Relaxed structures: CaPt3Al2

The amount of Sc in CaPt3Al2 was varied, by putting it in place of one Ca atom in cells of 36 and 24 atoms. In each cell the atoms and the lattice relaxed.

CaPt3Al2 (P6/mmm), relaxed in HSE06:
{"group": "P6/mmm", "cell": {"a": 5.588, "c": 3.911}, "sites": [["Al", "2c", "1/3", "2/3", 0], ["Ca", "1a", 0, 0, 0], ["Pt", "3g", 0, 0.5, 0.5]]}

CaPt3Al2 (P6/mmm), relaxed in HSEsol:
{"group": "P6/mmm", "cell": {"a": 5.536, "c": 3.898}, "sites": [["Al", "2c", "1/3", "2/3", 0], ["Ca", "1a", 0, 0, 0], ["Pt", "3g", 0, 0.5, 0.5]]}

Sc substituting for Ca in CaPt3Al2 (P6/mmm), 16.7% Sc, relaxed in r2SCAN:
{"group": "R-3m", "cell": {"a": 9.652, "c": 23.4}, "sites": [["Al", "18f", 0, 0.3298, 0], ["Al", "18g", 0, 0.3317, 0.5], ["Ca", "3b", 0, 0, 0.5], ["Ca", "6c", 0, 0, 0.1671], ["Ca", "6c", 0, 0, 0.3334], ["Pt", "18h", 0.0001, 0.5, 0.9174], ["Pt", "18h", 0.0035, 0.5017, 0.583], ["Pt", "18h", 0.0038, 0.5019, 0.7498], ["Sc", "3a", 0, 0, 0]]}

Sc substituting for Ca in CaPt3Al2 (P6/mmm), 16.7% Sc, relaxed in PBEsol:
{"group": "R-3m", "cell": {"a": 9.584, "c": 23.468}, "sites": [["Al", "18f", 0, 0.3304, 0], ["Al", "18g", 0, 0.332, 0.5], ["Ca", "3b", 0, 0, 0.5], ["Ca", "6c", 0, 0, 0.167], ["Ca", "6c", 0, 0, 0.3333], ["Pt", "18h", 0.0001, 0.5, 0.9173], ["Pt", "18h", 0.0035, 0.5017, 0.5832], ["Pt", "18h", 0.0036, 0.5018, 0.7498], ["Sc", "3a", 0, 0, 0]]}

Sc substituting for Ca in CaPt3Al2 (P6/mmm), 16.7% Sc, relaxed in HSE06:
{"group": "R-3m", "cell": {"a": 9.657, "c": 23.37}, "sites": [["Al", "18f", 0, 0.3306, 0], ["Al", "18g", 0, 0.3321, 0.5], ["Ca", "3b", 0, 0, 0.5], ["Ca", "6c", 0, 0, 0.167], ["Ca", "6c", 0, 0, 0.3333], ["Pt", "18h", 0.0001, 0.5001, 0.9173], ["Pt", "18h", 0.0038, 0.5019, 0.5832], ["Pt", "18h", 0.0041, 0.502, 0.7497], ["Sc", "3a", 0, 0, 0]]}

Sc substituting for Ca in CaPt3Al2 (P6/mmm), 25% Sc, relaxed in r2SCAN:
24
Lattice="-5.5456 0 3.9648 5.5456 0 3.9648 0 9.6095 -3.9648" pbc="T T T"
Al -0.014 3.137 -0.095
Al -0.014 6.409 -0.078
Al -2.851 8.042 -0.091
Al 2.823 8.042 -0.091
Ca -2.786 4.809 0.208
Ca 2.758 4.809 0.208
Sc -0.014 0.003 0.925
Pt -1.381 2.38 1.93
Pt 1.353 2.38 1.93
Pt -0.014 4.798 1.911
Pt -4.193 7.239 1.928
Pt -1.427 7.181 1.882
Pt 1.398 7.181 1.882
Pt 4.164 7.239 1.928
Al -2.853 1.577 3.874
Al 2.824 1.577 3.874
Al -0.014 3.213 3.887
Al -0.014 6.479 3.87
Ca -0.014 0.006 4.605
Pt -1.427 2.439 5.845
Pt 1.399 2.439 5.845
Pt -2.854 0.005 5.87
Pt 2.826 0.005 5.87
Pt -0.014 4.822 5.878

Sc substituting for Ca in CaPt3Al2 (P6/mmm), 25% Sc, relaxed in PBEsol:
24
Lattice="-5.508 0 3.9737 5.508 0 3.9737 0 9.544 -3.9738" pbc="T T T"
Al -0.014 3.121 -0.095
Al -0.014 6.363 -0.079
Al -2.828 7.984 -0.091
Al 2.8 7.984 -0.091
Ca -2.768 4.777 0.245
Ca 2.739 4.777 0.245
Sc -0.014 0.004 0.899
Pt -1.372 2.364 1.931
Pt 1.344 2.364 1.931
Pt -0.014 4.766 1.914
Pt -1.413 7.137 1.887
Pt 1.385 7.137 1.887
Pt -4.164 7.19 1.93
Pt 4.136 7.19 1.93
Al -2.829 1.569 3.883
Al 2.801 1.569 3.883
Al -0.014 3.192 3.895
Al -0.014 6.43 3.878
Ca -0.014 0.006 4.583
Pt -2.828 0.005 5.881
Pt 2.8 0.005 5.881
Pt -1.413 2.417 5.86
Pt 1.385 2.417 5.86
Pt -0.014 4.788 5.89

Sc substituting for Ca in CaPt3Al2 (P6/mmm), 25% Sc, relaxed in HSE06:
24
Lattice="-5.5436 -0.0001 3.9636 5.5436 -0.0001 3.9636 0 9.6074 -3.9638" pbc="T T T"
Al -0.014 3.138 -0.095
Al -0.014 6.41 -0.079
Al -2.847 8.041 -0.092
Al 2.819 8.041 -0.092
Ca -2.785 4.808 0.21
Ca 2.757 4.808 0.21
Sc -0.014 0.004 0.926
Pt -1.38 2.377 1.926
Pt 1.351 2.377 1.926
Pt -0.014 4.797 1.911
Pt -4.192 7.24 1.925
Pt -1.425 7.18 1.883
Pt 1.397 7.18 1.883
Pt 4.164 7.24 1.925
Al -2.848 1.576 3.872
Al 2.82 1.576 3.872
Al -0.014 3.209 3.884
Al -0.014 6.478 3.868
Ca -0.014 0.006 4.61
Pt -1.425 2.437 5.847
Pt 1.397 2.437 5.847
Pt -2.855 0.005 5.867
Pt 2.827 0.005 5.867
Pt -0.014 4.82 5.876

Sc substituting for Ca in CaPt3Al2 (P6/mmm), 25% Sc, relaxed in HSEsol:
24
Lattice="-5.5005 -0.0001 3.9457 5.5005 -0.0001 3.9457 0 9.5319 -3.946" pbc="T T T"
Al -0.014 3.115 -0.098
Al -0.014 6.361 -0.083
Al -2.821 7.976 -0.095
Al 2.793 7.976 -0.095
Ca -2.763 4.771 0.239
Ca 2.735 4.771 0.239
Sc -0.014 0.004 0.923
Pt -1.37 2.359 1.913
Pt 1.342 2.359 1.913
Pt -0.014 4.76 1.897
Pt -1.412 7.126 1.874
Pt 1.384 7.126 1.874
Pt -4.158 7.181 1.911
Pt 4.13 7.181 1.911
Al -0.014 6.421 3.848
Al -2.823 1.565 3.851
Al 2.795 1.565 3.851
Al -0.014 3.185 3.863
Ca -0.014 0.006 4.591
Pt -2.829 0.005 5.837
Pt 2.801 0.005 5.837
Pt -1.413 2.416 5.818
Pt 1.385 2.416 5.818
Pt -0.014 4.782 5.847
